Relaxed surfaces of Er4WN4 (P4/nmm)

Miller indices refer to the conventional cell with roughly a = 3.4 Å, c = 44.3 Å. A slab's termination, or an adsorbate's site, needn't be the most stable one. Unless it was free, the lattice is the bulk crystal's, which may come from another functional.

A (001) slab (16 Er, 16 N and 4 W atoms), relaxed in r2SCAN with the first 28 atoms held:
36
Lattice="3.3951 0 0 0 3.3951 0 0 0 57.31" pbc="T T F"
N 0.849 0.849 12.472
Er 2.546 2.546 12.461
Er 0.849 0.849 14.87
N 2.546 2.546 14.887
N 0.849 0.849 17.301
Er 2.546 2.546 17.275
Er 0.849 0.849 19.67
N 2.546 2.546 19.717
N 0.849 0.849 22.115
Er 2.546 2.546 22.072
W 0.849 0.849 24.176
W 2.546 2.546 25.363
W 0.849 0.849 27.122
W 2.546 2.546 28.309
Er 0.849 0.849 30.413
N 2.546 2.546 30.37
N 0.849 0.849 32.768
Er 2.546 2.546 32.815
Er 0.849 0.849 35.21
N 2.546 2.546 35.184
N 0.849 0.849 37.599
Er 2.546 2.546 37.616
Er 0.849 0.849 40.024
N 2.546 2.546 40.013
N 0.849 0.849 42.428
Er 2.546 2.546 42.434
Er 0.849 0.849 44.846
N 2.546 2.546 44.842
N 0.849 0.849 7.74
Er 2.546 2.546 7.701
Er 0.849 0.849 10.049
N 2.546 2.546 10.032
N 0.849 0.849 47.279
Er 2.546 2.546 47.261
Er 0.849 0.849 49.61
N 2.546 2.546 49.571

A (110) slab (80 Er, 80 N and 20 W atoms), relaxed in r2SCAN:
180
Lattice="4.8013 0 0 0 44.4405 0 0 0 24.8827" pbc="T T F"
N 0 1.203 7.717
Er 2.401 1.2 7.682
Er 0 3.6 7.682
N 2.401 3.611 7.717
N 0 6.018 7.716
Er 2.401 5.999 7.683
Er 0 8.397 7.685
N 2.401 8.429 7.715
N 0 10.843 7.712
Er 2.401 10.792 7.688
Er 0 13.184 7.693
N 2.401 13.267 7.71
Er 2.401 15.552 7.696
N 0 15.706 7.688
Er 0 17.994 7.691
N 2.401 18.209 7.709
N 0 26.232 7.709
Er 2.401 26.446 7.691
N 2.401 28.735 7.688
Er 0 28.889 7.696
N 0 31.173 7.71
Er 2.401 31.257 7.693
Er 0 33.649 7.688
N 2.401 33.598 7.712
N 0 36.011 7.715
Er 2.401 36.043 7.685
Er 0 38.442 7.683
N 2.401 38.422 7.716
N 0 40.83 7.717
Er 2.401 40.841 7.682
Er 0 43.241 7.682
N 2.401 43.237 7.717
W 2.401 20.166 7.817
W 0 24.274 7.817
W 0 21.467 8.017
W 2.401 22.973 8.017
Er 0 1.2 10.03
N 2.401 1.201 10.009
N 0 3.604 10.008
Er 2.401 3.601 10.03
Er 0 6.002 10.031
N 2.401 6.006 10.007
N 0 8.407 10.006
Er 2.401 8.404 10.033
Er 0 10.807 10.037
N 2.401 10.808 10.002
N 0 13.203 9.997
Er 2.401 13.21 10.045
Er 0 15.615 10.043
N 2.401 15.606 9.982
N 0 17.956 10.004
N 2.401 26.484 10.004
N 0 28.835 9.982
Er 2.401 28.825 10.043
Er 0 31.231 10.045
N 2.401 31.237 9.997
N 0 33.632 10.002
Er 2.401 33.633 10.037
Er 0 36.037 10.033
N 2.401 36.033 10.006
N 0 38.434 10.007
Er 2.401 38.439 10.031
Er 0 40.84 10.03
N 2.401 40.837 10.008
N 0 43.239 10.009
Er 2.401 43.24 10.03
Er 2.401 18.002 10.093
W 0 20.058 10.143
W 2.401 24.383 10.143
Er 0 26.438 10.093
W 2.401 21.358 10.179
W 0 23.082 10.179
N 0 1.202 12.441
Er 2.401 1.2 12.441
Er 0 3.6 12.441
N 2.401 3.605 12.441
N 0 6.006 12.441
Er 2.401 6.001 12.441
Er 0 8.404 12.441
N 2.401 8.406 12.441
N 0 10.801 12.441
Er 2.401 10.807 12.441
Er 0 13.215 12.441
N 2.401 13.194 12.441
N 0 15.578 12.441
Er 2.401 15.603 12.441
N 2.401 17.928 12.441
Er 0 17.991 12.441
W 2.401 20.036 12.441
W 0 21.35 12.441
W 2.401 23.09 12.441
W 0 24.405 12.441
Er 2.401 26.449 12.441
N 0 26.512 12.441
Er 0 28.838 12.441
N 2.401 28.862 12.441
N 0 31.247 12.441
Er 2.401 31.225 12.441
Er 0 33.634 12.441
N 2.401 33.639 12.441
N 0 36.034 12.441
Er 2.401 36.037 12.441
Er 0 38.439 12.441
N 2.401 38.435 12.441
N 0 40.836 12.441
Er 2.401 40.84 12.441
Er 0 43.24 12.441
N 2.401 43.239 12.441
W 0 20.058 14.74
W 2.401 21.358 14.704
W 0 23.082 14.704
W 2.401 24.383 14.74
Er 2.401 8.404 14.85
Er 0 10.807 14.845
Er 2.401 13.21 14.838
Er 0 15.615 14.84
Er 2.401 18.002 14.79
Er 0 26.438 14.79
Er 2.401 28.825 14.84
Er 0 31.231 14.838
Er 2.401 33.633 14.845
Er 0 36.037 14.85
Er 0 1.2 14.853
N 2.401 1.201 14.874
N 0 3.604 14.874
Er 2.401 3.601 14.852
Er 0 6.002 14.852
N 2.401 6.006 14.875
N 0 8.407 14.877
N 2.401 10.808 14.881
N 0 13.203 14.885
N 2.401 15.606 14.9
N 0 17.956 14.879
N 2.401 26.484 14.879
N 0 28.835 14.9
N 2.401 31.237 14.885
N 0 33.632 14.881
N 2.401 36.033 14.877
N 0 38.434 14.875
Er 2.401 38.439 14.852
Er 0 40.84 14.852
N 2.401 40.837 14.874
N 0 43.239 14.874
Er 2.401 43.24 14.853
W 0 21.467 16.866
W 2.401 22.973 16.866
W 2.401 20.166 17.066
W 0 24.274 17.066
N 0 1.203 17.166
Er 2.401 1.2 17.201
Er 0 3.6 17.2
N 2.401 3.611 17.166
N 0 6.018 17.167
Er 2.401 5.999 17.2
Er 0 8.397 17.198
N 2.401 8.429 17.167
N 0 10.843 17.171
Er 2.401 10.792 17.195
Er 0 13.184 17.19
N 2.401 13.267 17.172
Er 2.401 15.552 17.186
N 0 15.706 17.195
Er 0 17.994 17.191
N 2.401 18.209 17.174
N 0 26.232 17.174
Er 2.401 26.446 17.191
N 2.401 28.735 17.195
Er 0 28.889 17.186
N 0 31.173 17.172
Er 2.401 31.257 17.19
Er 0 33.649 17.195
N 2.401 33.598 17.171
N 0 36.011 17.167
Er 2.401 36.043 17.198
Er 0 38.442 17.2
N 2.401 38.422 17.167
N 0 40.83 17.166
Er 2.401 40.841 17.2
Er 0 43.241 17.201
N 2.401 43.237 17.166

A (111) slab (80 Er, 80 N and 20 W atoms), relaxed in r2SCAN:
180
Lattice="4.8013 0 0 2.4007 44.5053 0 0 0 27.1358" pbc="T T F"
N 2.401 1.294 7.634
Er 4.801 1.284 7.574
Er 2.401 3.516 7.796
N 4.801 3.481 7.815
Er 4.801 5.882 7.924
N 2.401 5.91 7.955
Er 2.401 8.25 8.053
N 4.801 8.27 8.087
Er 4.801 10.629 8.185
N 2.401 10.677 8.213
Er 2.401 13.008 8.322
N 4.801 13.084 8.346
Er 4.801 15.365 8.458
N 2.401 15.513 8.458
Er 2.401 17.795 8.587
N 4.801 17.998 8.617
W 4.801 19.947 8.831
W 2.401 21.232 9.103
W 2.401 24.042 9.059
N 2.401 26.002 9.063
Er 4.801 26.211 9.057
W 4.801 22.735 9.187
N 4.801 28.493 9.182
Er 2.401 28.643 9.2
N 2.401 30.923 9.343
Er 4.801 31.005 9.328
N 4.801 33.335 9.481
Er 2.401 33.389 9.46
N 2.401 35.742 9.631
Er 4.801 35.775 9.601
Er 2.401 38.154 9.739
Er 2.401 0.751 9.823
N 4.801 0.81 9.823
N 4.801 38.131 9.769
N 2.401 40.526 9.91
Er 4.801 40.529 9.882
Er 2.401 42.852 9.986
N 4.801 42.871 10.025
N 2.401 3.323 10.118
Er 4.801 3.295 10.138
N 4.801 5.701 10.23
Er 2.401 5.706 10.27
N 2.401 8.117 10.374
Er 4.801 8.112 10.4
Er 2.401 10.505 10.534
N 4.801 10.504 10.498
N 2.401 12.893 10.627
Er 4.801 12.897 10.674
N 4.801 15.286 10.745
Er 2.401 15.291 10.806
N 2.401 17.625 10.897
Er 4.801 17.667 10.988
W 2.401 19.711 11.151
W 4.801 21.003 11.258
W 2.401 22.722 11.354
W 4.801 24.018 11.392
N 4.801 26.12 11.371
Er 2.401 26.068 11.456
N 2.401 28.463 11.48
Er 4.801 28.451 11.54
N 4.801 30.855 11.63
Er 2.401 30.847 11.676
N 2.401 33.243 11.773
Er 4.801 33.242 11.807
Er 2.401 35.637 11.944
N 4.801 35.633 11.915
N 2.401 38.038 12.065
Er 4.801 38.04 12.094
Er 2.401 40.425 12.233
N 4.801 40.425 12.196
N 2.401 42.859 12.295
Er 4.801 42.856 12.323
Er 4.801 0.738 12.38
N 2.401 0.756 12.401
Er 2.401 3.116 12.485
N 4.801 3.134 12.501
N 2.401 5.578 12.658
Er 4.801 5.566 12.655
Er 2.401 7.965 12.794
N 4.801 7.962 12.792
N 2.401 10.36 12.931
Er 4.801 10.365 12.932
N 4.801 12.742 13.065
Er 2.401 12.764 13.067
N 2.401 15.12 13.199
Er 4.801 15.142 13.2
Er 2.401 17.521 13.333
N 4.801 17.461 13.33
W 4.801 19.56 13.447
W 2.401 20.868 13.52
W 4.801 22.602 13.616
W 2.401 23.909 13.689
Er 4.801 25.948 13.802
N 2.401 26.009 13.806
Er 2.401 28.327 13.936
N 4.801 28.35 13.937
N 2.401 30.728 14.071
Er 4.801 30.706 14.069
Er 2.401 33.104 14.204
N 4.801 33.109 14.204
N 2.401 35.507 14.344
Er 4.801 35.504 14.342
Er 2.401 37.904 14.48
N 4.801 37.891 14.478
N 2.401 40.335 14.634
Er 4.801 40.354 14.651
N 4.801 42.713 14.735
Er 2.401 0.613 14.813
N 4.801 0.611 14.841
Er 2.401 42.731 14.755
N 2.401 3.044 14.939
Er 4.801 3.044 14.902
Er 2.401 5.429 15.042
N 4.801 5.431 15.071
N 2.401 7.836 15.221
Er 4.801 7.833 15.192
Er 2.401 10.228 15.329
N 4.801 10.226 15.363
N 2.401 12.614 15.506
Er 4.801 12.623 15.459
Er 2.401 15.018 15.596
N 4.801 15.007 15.656
Er 4.801 17.401 15.68
W 2.401 19.451 15.744
N 2.401 17.349 15.765
W 4.801 20.747 15.782
W 2.401 22.467 15.878
W 4.801 23.759 15.985
Er 2.401 25.803 16.148
N 4.801 25.844 16.239
Er 4.801 28.179 16.33
N 2.401 28.184 16.391
Er 2.401 30.572 16.462
N 4.801 30.576 16.509
N 2.401 32.965 16.638
Er 4.801 32.964 16.602
Er 2.401 35.357 16.736
N 4.801 35.353 16.762
N 2.401 37.769 16.906
Er 4.801 37.763 16.866
N 4.801 40.147 17.018
Er 2.401 40.175 16.998
N 2.401 0.599 17.111
Er 4.801 0.618 17.15
N 4.801 2.944 17.225
Er 2.401 2.94 17.254
N 2.401 42.659 17.313
Er 4.801 42.719 17.313
N 2.401 5.339 17.367
Er 4.801 5.316 17.397
Er 2.401 7.694 17.535
N 4.801 7.728 17.505
N 2.401 10.134 17.654
Er 4.801 10.081 17.676
Er 2.401 12.465 17.808
N 4.801 12.546 17.793
Er 4.801 14.826 17.936
W 2.401 20.735 17.948
N 2.401 14.976 17.954
W 4.801 22.237 18.033
Er 2.401 17.258 18.078
N 4.801 17.468 18.073
W 4.801 19.427 18.076
W 2.401 23.523 18.305
N 2.401 25.471 18.519
Er 4.801 25.675 18.549
N 4.801 27.957 18.678
Er 2.401 28.104 18.677
N 2.401 30.386 18.79
Er 4.801 30.461 18.814
N 4.801 32.792 18.923
Er 2.401 32.841 18.951
N 2.401 35.2 19.049
Er 4.801 35.219 19.083
Er 2.401 37.588 19.211
N 4.801 37.559 19.181
N 2.401 39.989 19.321
Er 4.801 39.953 19.34
N 4.801 42.175 19.501
Er 2.401 42.185 19.562

A (112) slab (80 Er, 80 N and 20 W atoms), relaxed in r2SCAN:
180
Lattice="4.8013 0 0 0 44.6992 0 0 0 27.2703" pbc="T T F"
Er 0 10.674 7.559
N 2.401 10.694 7.61
N 0 12.879 7.922
Er 2.401 12.877 7.919
Er 2.401 35.953 7.93
N 0 35.955 7.996
Er 0 15.183 8.186
N 2.401 15.322 8.183
N 2.401 38.124 8.291
Er 0 38.171 8.273
Er 2.401 17.575 8.444
N 0 17.745 8.481
Er 2.401 40.527 8.529
N 0 40.535 8.564
W 0 19.686 8.802
Er 0 42.883 8.784
N 2.401 42.872 8.821
Er 2.401 0.555 9.048
N 0 0.556 9.086
W 2.401 20.949 9.152
Er 0 2.919 9.308
N 2.401 2.918 9.344
W 0 22.445 9.324
W 2.401 23.754 9.271
N 2.401 25.712 9.399
Er 0 25.907 9.403
N 0 5.294 9.607
Er 2.401 5.281 9.574
N 0 28.168 9.664
Er 2.401 28.302 9.693
Er 0 7.594 9.805
N 2.401 7.626 9.843
Er 2.401 10.008 9.776
N 0 10.075 9.758
Er 0 30.626 9.959
N 2.401 30.57 9.965
Er 0 12.521 10.244
N 2.401 12.543 10.206
N 0 32.909 10.22
Er 2.401 32.926 10.189
Er 0 35.323 10.153
N 2.401 35.352 10.155
N 0 14.909 10.44
Er 2.401 14.919 10.52
N 0 37.843 10.583
Er 2.401 37.833 10.601
N 2.401 17.25 10.736
Er 0 17.289 10.828
N 2.401 40.213 10.825
Er 0 40.226 10.861
W 2.401 19.313 11.11
N 0 42.619 11.102
Er 2.401 42.618 11.119
W 0 20.596 11.286
Er 0 0.295 11.38
N 2.401 0.294 11.358
W 2.401 22.304 11.484
N 0 2.689 11.631
W 0 23.593 11.601
Er 2.401 2.682 11.654
N 0 25.687 11.705
Er 2.401 25.632 11.789
Er 0 5.051 11.918
N 2.401 5.06 11.883
Er 0 28.007 12.03
N 2.401 28.019 11.963
N 0 7.478 12.112
Er 2.401 7.47 12.136
N 0 30.386 12.246
Er 0 9.847 12.331
N 2.401 9.859 12.347
Er 2.401 30.375 12.306
Er 0 32.792 12.524
N 2.401 32.793 12.485
N 0 12.21 12.584
Er 2.401 12.215 12.568
N 0 35.175 12.73
Er 2.401 35.168 12.712
Er 0 14.631 12.876
N 2.401 14.611 12.875
Er 0 37.529 12.94
N 2.401 37.537 12.954
N 0 16.933 13.144
Er 2.401 17 13.153
N 0 39.965 13.241
Er 2.401 39.961 13.239
W 0 19.026 13.385
W 2.401 20.33 13.537
Er 0 42.343 13.501
N 2.401 42.337 13.499
W 0 22.048 13.733
N 0 0.042 13.771
Er 2.401 0.035 13.769
W 2.401 23.353 13.885
Er 0 2.417 14.032
N 2.401 2.413 14.03
Er 0 25.378 14.118
N 2.401 25.445 14.126
N 0 4.842 14.316
Er 2.401 4.849 14.33
Er 2.401 27.747 14.395
N 0 27.767 14.395
N 2.401 7.203 14.541
Er 0 7.21 14.558
Er 2.401 9.587 14.746
Er 0 30.163 14.703
N 2.401 30.168 14.686
N 0 9.586 14.786
N 0 32.519 14.924
Er 2.401 32.532 14.94
Er 0 12.003 14.965
N 2.401 11.993 15.024
Er 0 34.909 15.134
Er 2.401 14.371 15.241
N 2.401 34.901 15.159
N 0 14.359 15.307
N 0 37.318 15.387
Er 2.401 37.327 15.352
Er 0 16.747 15.481
N 2.401 16.692 15.566
Er 0 39.696 15.616
N 2.401 39.69 15.639
W 2.401 18.785 15.67
W 0 20.074 15.786
N 0 42.084 15.912
Er 2.401 42.083 15.89
W 2.401 21.782 15.984
W 0 23.065 16.16
Er 0 44.459 16.151
N 2.401 44.459 16.168
N 0 2.166 16.446
Er 2.401 2.152 16.41
Er 2.401 25.089 16.443
N 0 25.128 16.535
Er 0 4.546 16.669
N 2.401 4.536 16.687
Er 0 27.459 16.75
N 2.401 27.47 16.83
Er 2.401 29.858 17.026
N 0 7.026 17.115
Er 2.401 7.055 17.117
Er 0 9.452 17.081
N 2.401 9.469 17.051
N 0 29.836 17.064
N 0 11.808 17.305
Er 2.401 11.753 17.311
N 0 34.752 17.427
N 2.401 32.304 17.512
Er 0 32.37 17.495
Er 2.401 34.784 17.466
Er 0 14.077 17.577
N 2.401 14.211 17.607
Er 0 37.097 17.696
N 2.401 37.084 17.663
Er 2.401 16.471 17.867
N 0 16.666 17.872
W 2.401 19.934 17.947
N 0 39.461 17.927
W 0 18.625 17.999
Er 2.401 39.46 17.963
W 0 21.429 18.119
Er 0 41.823 18.223
N 2.401 41.822 18.185
N 0 44.205 18.449
W 2.401 22.693 18.468
Er 2.401 44.195 18.486
N 2.401 1.843 18.706
Er 0 1.852 18.741
N 2.401 24.634 18.789
Er 0 24.804 18.827
Er 2.401 4.207 18.998
N 0 4.254 18.98
N 0 27.056 19.087
Er 2.401 27.195 19.084
Er 0 6.426 19.34
N 2.401 6.423 19.274
N 2.401 29.499 19.348
Er 0 29.501 19.352
N 0 31.684 19.661
Er 2.401 31.705 19.711
